Relaxed structures: Im-3m Nb(110) on Pnma CaSc2O4(001)

4 cells of Nb(110) on 1 of CaSc2O4(001), with [001] along [010]; the film is strained by +1.1% and −4.7% in the plane and +2.5% along its normal. The learned potential PET-MAD placed the film on the substrate, for up to three pairs of terminations. DFT then relaxed up to 6 Å on each side of the interface, with the rest of the substrate held and the rest of the film rigid, and the same atoms of each slab alone.

The interface (Ca8Nb20O32Sc16), relaxed in r2SCAN+rVV10:
76
Lattice="3.1395 0 0 0 9.4215 0 0 0 46.08" pbc="T T F"
O 2.358 0.22 6.711
O 0.786 6.764 7.292
Ca 2.357 2.308 7.468
Sc 0.788 8.822 7.624
O 0.786 4.053 7.822
Sc 2.356 5.635 7.77
O 0.786 1.339 8.817
O 2.355 8.338 9.242
O 2.356 5.462 9.761
Sc 2.356 0.749 10.164
Sc 0.787 4.044 10.172
Ca 0.785 7.195 10.556
O 2.355 2.816 10.85
O 0.786 0.238 11.375
O 0.785 4.907 12.064
O 2.355 7.46 12.546
Ca 0.785 2.409 12.762
Sc 0.785 8.754 13.217
Sc 2.355 5.465 13.273
O 2.355 0.754 13.618
O 2.355 3.539 14.201
O 0.785 5.883 14.723
O 0.785 8.667 15.307
Sc 2.355 0.668 15.707
Sc 0.785 3.957 15.651
Ca 2.355 7.013 16.162
O 0.785 1.962 16.378
O 2.355 4.515 16.86
O 2.355 9.226 17.615
O 0.785 6.673 18.098
Ca 2.355 2.302 18.314
Sc 2.355 5.378 18.768
Sc 0.785 8.667 18.825
O 0.785 3.956 19.169
O 0.785 1.172 19.753
O 2.355 8.25 20.275
O 2.355 5.465 20.858
Sc 2.355 0.754 21.202
Sc 0.785 4.043 21.259
Ca 0.785 7.119 21.713
O 2.355 2.749 21.93
O 0.785 0.196 22.412
O 0.785 4.925 23.125
O 2.355 7.474 23.661
Ca 0.785 2.383 23.851
Sc 2.355 5.459 24.316
Sc 0.786 8.765 24.341
O 2.355 0.755 24.752
O 2.356 3.541 25.247
O 0.786 5.876 25.741
O 0.786 8.674 26.445
Sc 0.786 3.94 26.685
Sc 2.356 0.708 26.87
Ca 2.355 6.963 27.114
O 0.786 1.971 27.387
O 2.356 4.672 27.786
Nb 0.787 1.924 29.626
Nb 2.357 4.436 29.784
Nb 2.355 9.105 30.059
Nb 0.785 6.782 30.201
Nb 2.357 2.058 32.254
Nb 0.787 4.326 32.298
Nb 2.356 6.723 32.381
Nb 0.786 9.152 32.358
Nb 0.787 2.028 34.714
Nb 2.357 4.383 34.714
Nb 0.787 6.739 34.714
Nb 2.357 9.094 34.714
Nb 2.354 2.03 37.1
Nb 0.784 4.386 37.1
Nb 2.354 6.741 37.1
Nb 0.784 9.096 37.1
Nb 0.777 2.027 39.382
Nb 2.347 4.383 39.382
Nb 0.777 6.738 39.382
Nb 2.347 9.094 39.382

The strained slab of Im-3m Nb(110) alone (Nb20), relaxed in r2SCAN+rVV10:
20
Lattice="3.1395 0 0 0 9.4215 0 0 0 22.4" pbc="T T F"
Nb 0.783 2.061 6.536
Nb 2.354 4.415 6.535
Nb 0.784 6.772 6.535
Nb 2.353 9.126 6.534
Nb 2.365 2.062 8.816
Nb 0.795 4.419 8.816
Nb 2.365 6.774 8.815
Nb 0.795 9.129 8.815
Nb 0.804 2.061 11.197
Nb 2.374 4.416 11.197
Nb 0.804 6.771 11.197
Nb 2.374 9.127 11.197
Nb 2.37 2.063 13.583
Nb 0.801 4.418 13.583
Nb 2.37 6.774 13.583
Nb 0.801 9.129 13.583
Nb 0.794 2.06 15.866
Nb 2.364 4.416 15.866
Nb 0.794 6.771 15.866
Nb 2.364 9.126 15.866
